Relaxed point defects in PtGeSb (Pbca)

Each is one defect in a periodic cell, named by the atoms that it adds and removes. Nearby atoms may have rearranged, and its site needn't be the most stable one. Unless it was free, the lattice is the bulk crystal's, which may come from another functional.

One interstitial Pt atom (Ge32Pt33Sb32, charge +3, atomic moments summing to 0.7 μB), relaxed in r2SCAN:
97
Lattice="0 -12.9876 0 0 -6.4938 11.6254 -12.9205 -6.4938 0" pbc="T T T"
Pt -12.268 -16.366 0.072
Ge -4.209 -11.304 0.846
Ge -11.966 -8.078 0.849
Ge -10.494 -17.887 0.9
Ge -5.514 -14.549 0.854
Ge -11.7 -14.197 0.926
Ge -10.633 -11.261 0.87
Ge -5.535 -8.072 0.862
Ge -4.188 -4.815 0.859
Pt -9.636 -15.505 1.326
Pt -6.45 -12.262 1.291
Pt -0.007 -12.33 1.329
Pt -9.703 -9.003 1.3
Pt -3.298 -9.024 1.305
Pt -6.443 -5.778 1.311
Pt -0.01 -5.688 1.301
Pt -3.263 -2.511 1.287
Sb -7.185 -16.274 2.04
Sb -8.905 -12.99 2.034
Sb -2.516 -13.018 2.018
Sb -7.229 -9.786 2.034
Sb -2.479 -6.522 2.007
Sb -0.784 -3.239 2.027
Sb -8.866 -6.6 2.088
Sb -0.933 -9.892 2.157
Sb -12.155 -19.499 3.799
Sb -10.443 -16.248 3.816
Sb -4.011 -16.246 3.783
Sb -12.16 -13.023 3.806
Sb -5.71 -13.017 3.792
Sb -10.472 -9.759 3.789
Sb -4.025 -9.749 3.81
Sb -5.707 -6.524 3.806
Pt -9.668 -18.738 4.534
Pt -6.484 -15.493 4.533
Pt -0.036 -15.499 4.515
Pt -9.675 -12.253 4.515
Pt -3.226 -12.249 4.527
Pt -6.494 -9.006 4.543
Pt -0.021 -8.992 4.525
Pt -3.231 -5.758 4.511
Ge -7.407 -17.799 4.945
Ge -2.298 -14.564 4.946
Ge -7.41 -11.315 4.938
Ge -0.982 -4.82 4.879
Ge -8.735 -14.56 4.953
Ge -0.953 -11.33 4.959
Ge -8.751 -8.079 4.962
Ge -2.291 -8.066 4.956
Ge -11.978 -21.113 6.607
Ge -10.639 -17.9 6.676
Ge -4.195 -17.929 6.672
Ge -11.974 -14.685 6.698
Ge -5.512 -14.686 6.689
Ge -10.652 -11.455 6.655
Ge -4.188 -11.436 6.682
Ge -5.523 -8.189 6.699
Pt -0.019 -4.048 7.02
Pt -9.706 -20.219 7.095
Pt -12.909 -16.981 7.105
Pt -6.442 -16.987 7.1
Pt -9.705 -13.751 7.101
Pt -3.252 -13.747 7.106
Pt -6.448 -10.501 7.101
Pt -3.257 -7.248 7.098
Sb -7.221 -19.461 7.835
Sb -8.915 -16.235 7.841
Sb -2.479 -16.249 7.819
Sb -7.22 -12.983 7.832
Sb -0.779 -12.967 7.84
Sb -8.929 -9.748 7.816
Sb -2.481 -9.738 7.84
Sb -0.773 -6.491 7.83
Sb -11.974 -22.464 9.203
Sb -4.01 -19.459 9.59
Sb -10.439 -19.439 9.605
Sb -12.153 -16.205 9.601
Sb -5.704 -16.203 9.592
Sb -10.464 -12.972 9.602
Sb -4.019 -12.961 9.605
Sb -5.712 -9.698 9.599
Pt -9.636 -23.47 10.345
Pt -6.473 -20.203 10.325
Pt -9.667 -16.967 10.332
Pt -3.236 -16.97 10.314
Pt -6.495 -13.725 10.329
Pt -3.232 -10.485 10.331
Pt -0.03 -7.228 10.32
Pt -0.043 -13.718 10.361
Ge -8.71 -21.16 10.755
Ge -1.052 -17.988 10.792
Ge -7.406 -17.91 10.76
Ge -8.752 -14.674 10.757
Ge -2.316 -14.675 10.778
Ge -7.395 -11.44 10.771
Ge -0.964 -11.405 10.753
Ge -2.293 -8.186 10.752

One interstitial Pt atom (Ge32Pt33Sb32, charge +1, atomic moments summing to 0.7 μB), relaxed in r2SCAN:
97
Lattice="0 -12.9876 0 0 -6.4938 11.6254 -12.9205 -6.4938 0" pbc="T T T"
Ge -5.436 -14.482 0.812
Ge -10.671 -17.801 0.872
Ge -12.007 -14.551 0.853
Ge -10.637 -11.314 0.869
Ge -4.175 -11.312 0.87
Ge -11.993 -8.075 0.865
Ge -5.507 -8.131 0.874
Ge -4.2 -4.833 0.864
Pt -12.913 -18.766 1.296
Pt -9.77 -15.493 1.284
Pt -12.899 -12.261 1.296
Pt -6.44 -12.255 1.302
Pt -9.733 -9.016 1.296
Pt -3.244 -9.024 1.3
Pt -3.248 -2.521 1.299
Pt -6.442 -5.904 1.354
Sb -8.923 -13.019 2.015
Sb -2.461 -13.023 2.028
Sb -7.249 -9.789 2.038
Sb -0.77 -9.789 2.03
Sb -8.956 -6.551 2.041
Sb -2.462 -6.528 2.02
Sb -0.78 -3.29 2.031
Sb -7.393 -16.537 2.339
Sb -12.173 -19.506 3.791
Sb -10.457 -16.229 3.802
Sb -4.01 -16.237 3.79
Sb -12.167 -13.005 3.789
Sb -5.698 -13.006 3.787
Sb -4.001 -9.75 3.793
Sb -10.48 -9.747 3.79
Sb -5.695 -6.547 3.84
Pt -9.694 -18.742 4.536
Pt -0.035 -15.487 4.527
Pt -9.682 -12.237 4.521
Pt -3.215 -12.241 4.525
Pt -6.491 -9.014 4.536
Pt -0.021 -8.987 4.523
Pt -3.221 -5.741 4.528
Pt -6.461 -15.452 4.579
Ge -2.291 -14.554 4.949
Ge -7.411 -11.313 4.919
Ge -0.951 -11.296 4.927
Ge -2.284 -8.054 4.932
Ge -0.955 -4.807 4.934
Ge -7.415 -17.838 5.001
Ge -8.735 -14.531 4.961
Ge -8.754 -8.079 4.95
Ge -11.987 -21.17 6.684
Ge -10.643 -17.902 6.67
Ge -4.178 -17.917 6.683
Ge -11.973 -14.673 6.686
Ge -5.511 -14.663 6.733
Ge -10.646 -11.418 6.674
Ge -4.185 -11.428 6.673
Ge -5.515 -8.166 6.675
Pt -9.722 -20.235 7.088
Pt -12.903 -16.979 7.092
Pt -6.435 -16.969 7.108
Pt -9.712 -13.729 7.107
Pt -3.252 -13.734 7.111
Pt -12.903 -10.49 7.095
Pt -6.451 -10.506 7.089
Pt -3.234 -7.24 7.097
Sb -7.233 -19.459 7.794
Sb -8.922 -16.222 7.834
Sb -2.462 -16.233 7.837
Sb -7.227 -12.961 7.837
Sb -0.777 -12.966 7.82
Sb -8.931 -9.737 7.822
Sb -2.456 -9.741 7.823
Sb -0.752 -6.475 7.831
Sb -10.573 -19.349 9.514
Sb -5.564 -9.596 9.477
Sb -12.184 -22.688 9.593
Sb -3.954 -19.445 9.598
Sb -12.164 -16.188 9.595
Sb -5.682 -16.225 9.602
Sb -10.477 -12.978 9.597
Sb -4.006 -12.96 9.624
Pt -6.446 -20.044 10.243
Pt -9.735 -23.478 10.314
Pt -9.69 -16.959 10.326
Pt -3.2 -16.972 10.336
Pt -6.47 -13.778 10.328
Pt -0.053 -13.706 10.319
Pt -3.189 -10.469 10.334
Pt -0.022 -7.221 10.333
Ge -8.943 -21.022 10.682
Ge -7.43 -17.872 10.777
Ge -0.945 -17.917 10.767
Ge -8.763 -14.698 10.758
Ge -2.297 -14.67 10.772
Ge -7.601 -11.707 10.836
Ge -0.945 -11.408 10.769
Ge -2.272 -8.182 10.772
Pt -7.184 -22.438 11.5

One interstitial Ge atom (Ge33Pt32Sb32, charge +2), loosely relaxed in r2SCAN:
97
Lattice="0 -12.9876 0 0 -6.4938 11.6254 -12.9205 -6.4938 0" pbc="T T T"
Ge -11.007 -17.589 0.567
Ge -5.441 -14.508 0.8
Ge -10.647 -11.374 0.837
Ge -4.155 -11.321 0.849
Ge -12.047 -14.566 0.866
Ge -12.001 -8.06 0.855
Ge -5.5 -8.114 0.854
Ge -4.114 -4.822 0.862
Pt -9.789 -9.092 1.247
Pt -9.75 -15.404 1.269
Pt -12.913 -12.273 1.295
Pt -6.408 -12.292 1.278
Pt -0.059 -12.264 1.282
Pt -3.252 -9.028 1.295
Pt -6.337 -5.788 1.283
Pt -3.246 -2.514 1.291
Sb -8.895 -13.008 2.042
Sb -2.477 -13.03 2.044
Sb -7.2 -9.884 2.046
Sb -2.45 -6.545 2.04
Sb -0.776 -3.286 2.02
Sb -7.087 -16.268 2.067
Sb -0.818 -9.775 2.078
Ge -9.298 -17.722 2.246
Sb -8.484 -7.136 2.292
Sb -12.14 -19.494 3.766
Sb -3.982 -16.223 3.801
Sb -12.174 -12.972 3.8
Sb -5.678 -12.994 3.792
Sb -10.488 -9.752 3.782
Sb -3.995 -9.751 3.797
Sb -5.638 -6.505 3.815
Sb -10.542 -16.023 3.957
Pt -0.027 -15.467 4.516
Pt -9.67 -12.222 4.532
Pt -3.207 -12.228 4.536
Pt -3.198 -5.714 4.543
Pt -9.666 -18.634 4.557
Pt -6.451 -15.462 4.552
Pt -6.449 -9.003 4.554
Pt -0.086 -8.956 4.572
Ge -2.272 -14.532 4.948
Ge -7.397 -11.296 4.94
Ge -0.933 -11.307 4.935
Ge -0.944 -4.769 4.933
Ge -7.356 -17.778 4.978
Ge -8.663 -14.474 4.982
Ge -8.733 -8.091 4.97
Ge -2.319 -8.034 4.957
Ge -11.978 -21.148 6.672
Ge -10.649 -17.885 6.723
Ge -4.166 -17.896 6.699
Ge -5.494 -14.661 6.72
Ge -11.999 -14.643 6.738
Ge -10.645 -11.413 6.678
Ge -4.171 -11.415 6.692
Ge -5.511 -8.179 6.713
Pt -9.707 -20.201 7.082
Pt -12.91 -16.962 7.11
Pt -6.421 -16.962 7.121
Pt -9.706 -13.726 7.119
Pt -3.236 -13.722 7.111
Pt -12.897 -10.475 7.093
Pt -6.431 -10.488 7.108
Pt -3.253 -7.229 7.112
Sb -7.217 -19.448 7.832
Sb -8.908 -16.219 7.847
Sb -2.453 -16.213 7.836
Sb -0.759 -12.955 7.831
Sb -8.912 -9.73 7.811
Sb -2.46 -9.725 7.841
Sb -0.779 -6.446 7.842
Sb -7.21 -12.963 7.856
Sb -12.177 -22.675 9.565
Sb -10.465 -19.457 9.594
Sb -3.998 -19.451 9.605
Sb -12.153 -16.208 9.605
Sb -5.685 -16.204 9.615
Sb -10.455 -12.983 9.608
Sb -3.998 -12.961 9.615
Sb -5.688 -9.719 9.606
Pt -9.66 -23.445 10.281
Pt -6.477 -20.21 10.313
Pt -9.667 -16.983 10.318
Pt -3.21 -16.964 10.321
Pt -0.024 -13.72 10.32
Pt -3.2 -10.478 10.328
Pt -0.025 -7.225 10.324
Pt -6.481 -13.728 10.351
Ge -8.736 -21.147 10.735
Ge -7.401 -17.914 10.749
Ge -0.969 -17.92 10.719
Ge -8.756 -14.682 10.763
Ge -2.289 -14.67 10.764
Ge -7.39 -11.421 10.777
Ge -0.941 -11.42 10.765
Ge -2.283 -8.181 10.753

One interstitial Ge atom (Ge33Pt32Sb32, charge +4), loosely relaxed in r2SCAN:
97
Lattice="0 -12.9876 0 0 -6.4938 11.6254 -12.9205 -6.4938 0" pbc="T T T"
Ge -10.62 -17.809 0.845
Ge -11.949 -14.538 0.849
Ge -4.171 -11.321 0.845
Ge -5.512 -14.563 0.861
Ge -10.624 -11.299 0.865
Ge -11.96 -8.081 0.89
Ge -5.508 -8.062 0.862
Ge -4.193 -4.806 0.878
Pt -12.881 -18.762 1.297
Pt -9.702 -15.492 1.283
Pt -12.881 -12.251 1.293
Pt -6.434 -12.261 1.288
Pt -9.699 -9.007 1.296
Pt -3.249 -9.013 1.272
Pt -6.437 -5.771 1.302
Pt -3.25 -2.518 1.302
Sb -7.221 -16.273 2.015
Sb -8.908 -13.011 2.003
Sb -2.451 -13.024 2.004
Sb -7.226 -9.775 2.012
Sb -0.758 -9.769 1.967
Sb -8.912 -6.523 2.018
Sb -2.442 -6.516 1.972
Sb -0.765 -3.28 2.033
Sb -4.075 -9.837 3.701
Sb -12.142 -19.5 3.79
Sb -10.39 -16.246 3.763
Sb -3.99 -16.222 3.782
Sb -12.135 -12.967 3.766
Sb -5.698 -13.02 3.769
Sb -10.441 -9.736 3.788
Sb -5.712 -6.505 3.79
Pt -0.036 -8.996 4.443
Pt -9.668 -18.723 4.526
Pt -6.456 -15.498 4.513
Pt -0.001 -15.483 4.524
Pt -3.211 -12.253 4.503
Pt -9.653 -12.229 4.518
Pt -6.479 -8.995 4.519
Pt -3.224 -5.71 4.511
Ge -2.472 -8.028 4.668
Ge -7.398 -17.789 4.935
Ge -2.265 -14.554 4.934
Ge -8.659 -14.489 4.908
Ge -7.391 -11.295 4.92
Ge -0.953 -11.337 4.908
Ge -8.726 -8.046 4.933
Ge -0.941 -4.791 4.926
Ge -11.318 -15.14 6.38
Ge -4.248 -11.497 6.616
Ge -0.862 -8.16 6.644
Ge -11.935 -21.142 6.672
Ge -10.573 -17.935 6.719
Ge -4.158 -17.898 6.67
Ge -5.481 -14.689 6.676
Ge -10.619 -11.414 6.675
Ge -5.511 -8.193 6.681
Pt -9.671 -20.235 7.112
Pt -12.894 -16.995 7.122
Pt -6.402 -16.984 7.095
Pt -9.585 -13.689 7.126
Pt -3.231 -13.729 7.097
Pt -6.432 -10.492 7.097
Pt -12.864 -10.425 7.088
Pt -3.254 -7.241 7.1
Sb -7.187 -19.464 7.839
Sb -2.459 -16.187 7.838
Sb -0.747 -12.988 7.841
Sb -8.899 -9.739 7.84
Sb -8.818 -16.241 7.902
Sb -7.151 -12.962 7.863
Sb -2.594 -9.869 7.905
Sb -0.852 -6.127 8.125
Sb -12.111 -22.666 9.607
Sb -3.975 -19.471 9.641
Sb -10.435 -19.448 9.619
Sb -12.12 -16.205 9.632
Sb -5.667 -16.204 9.607
Sb -10.424 -12.958 9.611
Sb -3.982 -12.967 9.623
Sb -5.693 -9.714 9.616
Pt -9.645 -23.46 10.332
Pt -6.46 -20.216 10.327
Pt -9.635 -16.969 10.344
Pt -3.191 -16.968 10.333
Pt -6.458 -13.719 10.338
Pt 0 -13.702 10.328
Pt -12.899 -13.734 10.371
Pt -3.195 -10.485 10.374
Ge -8.716 -21.171 10.755
Ge -7.378 -17.919 10.761
Ge -0.91 -17.856 10.831
Ge -8.719 -14.658 10.782
Ge -2.261 -14.669 10.758
Ge -7.396 -11.422 10.779
Ge -0.923 -11.412 10.774
Ge -2.242 -8.189 10.804

One interstitial Ge atom (Ge33Pt32Sb32, charge +3, atomic moments summing to 0.7 μB), loosely relaxed in r2SCAN:
97
Lattice="0 -12.9876 0 0 -6.4938 11.6254 -12.9205 -6.4938 0" pbc="T T T"
Ge -10.619 -17.805 0.847
Ge -11.946 -14.534 0.846
Ge -4.166 -11.32 0.846
Ge -5.513 -14.565 0.862
Ge -10.62 -11.3 0.879
Ge -11.962 -8.077 0.893
Ge -5.516 -8.063 0.859
Ge -4.193 -4.801 0.879
Pt -12.88 -18.754 1.293
Pt -9.7 -15.49 1.286
Pt -6.426 -12.26 1.29
Pt -12.88 -12.246 1.289
Pt -9.701 -9.004 1.309
Pt -3.257 -9.009 1.263
Pt -6.437 -5.77 1.298
Pt -3.249 -2.508 1.3
Sb -0.765 -9.757 1.936
Sb -7.221 -16.273 2.013
Sb -8.901 -13.01 2.011
Sb -2.44 -13.016 2.009
Sb -7.229 -9.774 2.016
Sb -8.911 -6.52 2.021
Sb -2.444 -6.509 1.96
Sb -0.764 -3.274 2.033
Sb -4.063 -9.824 3.707
Sb -12.151 -19.481 3.797
Sb -10.415 -16.251 3.762
Sb -3.986 -16.211 3.78
Sb -12.135 -12.961 3.755
Sb -5.692 -13.013 3.773
Sb -10.443 -9.733 3.799
Sb -5.707 -6.499 3.789
Pt -0.063 -8.965 4.375
Pt -9.666 -18.726 4.526
Pt -6.456 -15.491 4.511
Pt 0 -15.472 4.526
Pt -9.654 -12.228 4.52
Pt -3.2 -12.241 4.507
Pt -6.475 -8.993 4.519
Pt -3.22 -5.7 4.492
Ge -2.457 -8.015 4.668
Ge -7.398 -17.784 4.933
Ge -8.672 -14.501 4.899
Ge -2.262 -14.544 4.934
Ge -7.392 -11.295 4.922
Ge -0.934 -11.3 4.936
Ge -8.724 -8.045 4.94
Ge -0.932 -4.789 4.918
Ge -11.333 -15.189 6.353
Ge -4.24 -11.492 6.622
Ge -0.854 -8.2 6.637
Ge -11.94 -21.142 6.677
Ge -10.571 -17.936 6.721
Ge -4.156 -17.904 6.657
Ge -5.483 -14.692 6.676
Ge -10.626 -11.433 6.676
Ge -5.507 -8.194 6.681
Pt -9.671 -20.239 7.119
Pt -6.4 -16.987 7.096
Pt -9.602 -13.716 7.118
Pt -3.233 -13.733 7.098
Pt -6.434 -10.494 7.096
Pt -12.866 -10.436 7.086
Pt -3.256 -7.236 7.104
Pt -12.887 -17.036 7.179
Sb -7.188 -19.465 7.839
Sb -2.458 -16.195 7.835
Sb -8.908 -9.75 7.837
Sb -8.819 -16.251 7.912
Sb -7.163 -12.969 7.856
Sb -0.754 -12.998 7.858
Sb -2.575 -9.872 7.914
Sb -0.85 -6.154 8.109
Sb -12.111 -22.666 9.602
Sb -3.973 -19.47 9.639
Sb -10.436 -19.447 9.627
Sb -5.664 -16.204 9.603
Sb -10.429 -12.966 9.607
Sb -3.987 -12.959 9.62
Sb -5.694 -9.715 9.615
Sb -12.115 -16.208 9.66
Pt -9.647 -23.464 10.331
Pt -6.458 -20.217 10.33
Pt -3.19 -16.966 10.331
Pt -6.463 -13.718 10.335
Pt -0.002 -13.704 10.332
Pt -9.632 -16.972 10.364
Pt -12.898 -13.731 10.374
Pt -3.197 -10.48 10.376
Ge -2.267 -14.662 10.75
Ge -8.717 -21.173 10.755
Ge -7.372 -17.918 10.767
Ge -0.909 -17.856 10.821
Ge -8.722 -14.66 10.787
Ge -7.397 -11.422 10.777
Ge -0.923 -11.406 10.777
Ge -2.239 -8.187 10.8

One interstitial Sb atom (Ge32Pt32Sb33, charge +1), loosely relaxed in r2SCAN:
97
Lattice="0 -12.9876 0 0 -6.4938 11.6254 -12.9205 -6.4938 0" pbc="T T T"
Ge -5.505 -14.583 0.897
Ge -10.627 -11.328 0.895
Ge -4.177 -11.315 0.909
Ge -11.967 -8.129 0.901
Ge -5.497 -8.09 0.881
Ge -4.144 -4.84 0.888
Sb -10.556 -17.864 0.977
Ge -11.939 -14.532 1.053
Pt -12.903 -12.27 1.346
Pt -6.417 -12.283 1.334
Pt -9.695 -9.045 1.337
Pt -3.243 -9.033 1.336
Pt -6.395 -5.784 1.338
Pt -3.245 -2.538 1.316
Pt -9.646 -15.445 1.404
Pt -0.042 -12.371 1.424
Sb -2.451 -6.554 2.049
Sb -0.775 -3.309 2.035
Sb -7.191 -16.286 2.078
Sb -2.506 -13.06 2.08
Sb -8.885 -12.99 2.069
Sb -7.198 -9.803 2.061
Sb -0.802 -9.798 2.209
Sb -8.763 -6.679 2.169
Sb -3.989 -16.268 3.816
Sb -5.671 -13.036 3.828
Sb -10.446 -9.779 3.824
Sb -3.985 -9.763 3.838
Sb -5.682 -6.529 3.846
Sb -12.145 -19.519 3.872
Sb -10.443 -16.233 3.902
Sb -12.145 -13.02 3.867
Pt -3.214 -5.774 4.541
Pt -0.026 -2.556 4.5
Pt -9.647 -18.73 4.571
Pt -6.449 -15.506 4.565
Pt -9.631 -12.261 4.558
Pt -3.19 -12.258 4.566
Pt -6.458 -9.013 4.557
Pt -0.006 -8.981 4.651
Ge -0.971 -4.843 4.897
Ge -7.382 -17.8 4.985
Ge -8.689 -14.559 4.991
Ge -2.276 -14.592 4.97
Ge -7.361 -11.326 4.968
Ge -0.928 -11.306 4.995
Ge -8.72 -8.091 4.98
Ge -2.275 -8.074 4.992
Ge -11.974 -21.031 6.514
Ge -4.135 -17.916 6.726
Ge -5.476 -14.708 6.732
Ge -10.601 -11.453 6.693
Ge -4.124 -11.452 6.723
Ge -5.489 -8.206 6.724
Ge -10.604 -17.908 6.751
Ge -11.94 -14.677 6.786
Pt -12.916 -10.586 6.998
Pt -9.65 -20.201 7.104
Pt -6.402 -16.999 7.138
Pt -9.663 -13.757 7.145
Pt -3.214 -13.777 7.13
Pt -6.369 -10.528 7.127
Pt -3.231 -7.259 7.13
Pt -12.869 -16.984 7.165
Sb -0.757 -12.959 7.845
Sb -8.812 -9.743 7.81
Sb -7.179 -19.468 7.874
Sb -2.389 -16.251 7.878
Sb -8.871 -16.239 7.894
Sb -7.178 -12.993 7.867
Sb -2.421 -9.747 7.872
Sb -0.744 -6.479 7.871
Sb -11.648 -22.294 8.874
Sb -3.998 -19.487 9.609
Sb -10.434 -19.433 9.639
Sb -12.113 -16.225 9.649
Sb -5.668 -16.209 9.627
Sb -10.446 -12.96 9.623
Sb -3.984 -12.976 9.619
Sb -5.64 -9.715 9.618
Pt -9.564 -23.463 10.349
Pt -0.026 -13.714 10.326
Pt -6.444 -20.215 10.368
Pt -9.626 -16.974 10.379
Pt -3.234 -17.012 10.368
Pt -6.463 -13.728 10.367
Pt -3.18 -10.51 10.357
Pt -0.006 -7.259 10.381
Ge -8.687 -21.154 10.81
Ge -7.368 -17.92 10.798
Ge -8.732 -14.672 10.797
Ge -2.299 -14.696 10.783
Ge -7.316 -11.421 10.8
Ge -0.915 -11.435 10.813
Ge -2.287 -8.211 10.78
Ge -1.156 -18.158 10.864
Ge -12.547 -22.806 11.095

One interstitial Sb atom (Ge32Pt32Sb33, charge +3), loosely relaxed in r2SCAN:
97
Lattice="0 -12.9876 0 0 -6.4938 11.6254 -12.9205 -6.4938 0" pbc="T T T"
Ge -5.494 -14.576 0.893
Ge -10.632 -11.327 0.892
Ge -4.18 -11.295 0.882
Ge -11.948 -8.105 0.869
Ge -5.488 -8.086 0.882
Ge -4.146 -4.815 0.876
Ge -11.938 -14.509 0.992
Sb -10.361 -17.957 1.139
Pt -12.911 -12.253 1.325
Pt -6.41 -12.286 1.322
Pt -0.001 -12.291 1.349
Pt -9.69 -9.058 1.319
Pt -3.242 -9.023 1.323
Pt -6.378 -5.782 1.325
Pt -3.231 -2.519 1.312
Pt -9.632 -15.446 1.412
Sb -2.487 -13.023 2.046
Sb -2.455 -6.532 2.036
Sb -0.76 -3.279 2.02
Sb -7.166 -16.288 2.082
Sb -8.881 -12.987 2.065
Sb -7.185 -9.822 2.061
Sb -0.828 -9.744 2.23
Sb -8.645 -6.807 2.264
Sb -12.151 -19.507 3.844
Sb -3.983 -16.248 3.808
Sb -12.14 -13.024 3.845
Sb -5.674 -13.022 3.823
Sb -10.442 -9.78 3.818
Sb -3.987 -9.752 3.832
Sb -5.67 -6.52 3.844
Sb -10.442 -16.224 3.921
Pt -9.633 -12.266 4.549
Pt -3.209 -5.757 4.531
Pt -0.022 -2.536 4.497
Pt -9.656 -18.735 4.59
Pt -6.442 -15.497 4.568
Pt -3.194 -12.244 4.552
Pt -6.456 -9.006 4.559
Pt -0.011 -8.971 4.649
Ge -0.959 -4.835 4.866
Ge -7.39 -17.792 4.984
Ge -8.676 -14.55 4.993
Ge -2.273 -14.568 4.953
Ge -7.371 -11.318 4.97
Ge -0.934 -11.299 4.984
Ge -8.725 -8.106 5.018
Ge -2.28 -8.057 4.989
Ge -11.98 -21.071 6.557
Ge -4.162 -17.922 6.702
Ge -5.477 -14.693 6.723
Ge -10.627 -11.464 6.663
Ge -4.149 -11.438 6.717
Ge -5.497 -8.203 6.726
Ge -10.614 -17.923 6.752
Ge -11.935 -14.673 6.776
Pt -12.912 -10.553 6.987
Pt -9.681 -20.242 7.149
Pt -6.415 -16.992 7.137
Pt -9.668 -13.752 7.141
Pt -3.221 -13.75 7.119
Pt -6.405 -10.513 7.138
Pt -3.238 -7.246 7.132
Pt -12.874 -16.978 7.153
Sb -2.44 -16.239 7.831
Sb -0.759 -12.946 7.838
Sb -8.886 -9.78 7.827
Sb -0.744 -6.47 7.832
Sb -7.195 -19.471 7.871
Sb -8.882 -16.244 7.884
Sb -7.18 -12.991 7.869
Sb -2.439 -9.742 7.861
Sb -11.915 -22.359 9.051
Sb -4.017 -19.474 9.607
Sb -12.114 -16.23 9.635
Sb -5.684 -16.205 9.626
Sb -10.431 -12.987 9.621
Sb -3.98 -12.977 9.624
Sb -5.667 -9.713 9.625
Sb -10.412 -19.44 9.665
Pt -12.918 -20.182 10.331
Pt -3.226 -16.967 10.326
Pt -12.914 -13.755 10.345
Pt -3.193 -10.495 10.344
Pt -9.63 -23.472 10.371
Pt -6.464 -20.222 10.366
Pt -9.632 -16.974 10.37
Pt -6.461 -13.726 10.366
Ge -1.186 -18.179 10.739
Ge -8.7 -21.166 10.83
Ge -7.374 -17.919 10.798
Ge -8.719 -14.681 10.793
Ge -2.259 -14.677 10.788
Ge -7.347 -11.426 10.8
Ge -0.935 -11.423 10.789
Ge -2.288 -8.201 10.767
Ge -12.268 -23.131 11.392

Pt in place of one Ge atom (Ge31Pt33Sb32, charge -2), loosely relaxed in r2SCAN:
96
Lattice="0 -12.9876 0 0 -6.4938 11.6254 -12.9205 -6.4938 0" pbc="T T T"
Ge -4.181 -11.308 0.848
Ge -10.644 -17.781 0.878
Ge -5.531 -14.556 0.873
Ge -11.981 -14.542 0.881
Ge -10.641 -11.292 0.857
Ge -11.999 -8.064 0.858
Ge -5.532 -8.052 0.878
Ge -4.176 -4.809 0.867
Pt -12.905 -18.749 1.297
Pt -9.723 -15.486 1.326
Pt -12.893 -12.247 1.309
Pt -6.448 -12.248 1.303
Pt -9.726 -8.996 1.301
Pt -3.277 -9.004 1.279
Pt -6.443 -5.753 1.311
Pt -3.26 -2.507 1.291
Sb -7.251 -16.254 2.047
Sb -8.935 -12.998 2.029
Sb -2.462 -13.01 2.007
Sb -7.251 -9.76 2.029
Sb -0.791 -9.77 1.965
Sb -8.933 -6.51 2.021
Sb -2.455 -6.516 2.005
Sb -0.777 -3.278 2.021
Sb -12.187 -19.481 3.798
Sb -4.016 -16.234 3.787
Sb -12.171 -13.04 3.842
Sb -5.718 -13.011 3.799
Sb -4.017 -9.756 3.78
Sb -10.472 -9.733 3.795
Sb -5.709 -6.503 3.806
Sb -10.527 -16.217 3.851
Pt -0.118 -9.021 4.392
Pt -9.686 -18.73 4.521
Pt -6.509 -15.485 4.544
Pt -0.027 -15.482 4.513
Pt -3.227 -12.255 4.508
Pt -9.685 -12.22 4.531
Pt -6.49 -8.991 4.529
Pt -3.22 -5.736 4.513
Ge -7.425 -17.792 4.945
Ge -2.287 -14.558 4.936
Ge -7.41 -11.297 4.945
Ge -0.97 -11.275 4.941
Ge -2.296 -8.067 4.9
Ge -0.943 -4.806 4.94
Ge -8.775 -14.528 5.004
Ge -8.756 -8.048 4.952
Ge -11.97 -21.19 6.692
Ge -4.178 -17.962 6.693
Ge -10.695 -17.909 6.664
Ge -5.518 -14.685 6.701
Ge -4.164 -11.452 6.683
Ge -10.621 -11.403 6.696
Ge -5.519 -8.175 6.696
Pt -11.92 -14.851 6.793
Pt -9.705 -20.225 7.119
Pt -6.447 -16.988 7.107
Pt -3.253 -13.791 7.102
Pt -0.083 -10.724 7.149
Pt -12.879 -10.509 7.101
Pt -6.417 -10.486 7.104
Pt -3.22 -7.294 7.077
Pt -9.605 -13.603 7.179
Sb -0.591 -6.604 7.742
Sb -7.224 -19.454 7.848
Sb -2.443 -16.278 7.823
Sb -8.951 -16.18 7.82
Sb -2.446 -9.782 7.84
Sb -0.783 -13.09 7.864
Sb -7.155 -12.951 7.861
Sb -8.906 -9.72 7.851
Sb -12.113 -16.151 9.504
Sb -12.142 -22.701 9.612
Sb -3.963 -19.463 9.582
Sb -10.464 -19.432 9.623
Sb -5.678 -16.193 9.603
Sb -3.983 -12.965 9.609
Sb -10.448 -12.928 9.637
Sb -5.669 -9.692 9.606
Pt -6.466 -20.198 10.339
Pt -3.191 -16.973 10.318
Pt -9.655 -16.944 10.33
Pt -6.463 -13.706 10.348
Pt -3.195 -10.484 10.339
Pt -0.012 -7.22 10.326
Pt -9.651 -23.439 10.352
Pt -0.02 -13.719 10.35
Ge -0.899 -11.393 10.745
Ge -8.743 -21.141 10.788
Ge -7.395 -17.893 10.768
Ge -0.928 -17.92 10.76
Ge -8.741 -14.651 10.775
Ge -2.282 -14.674 10.764
Ge -7.385 -11.394 10.78
Ge -2.26 -8.194 10.754
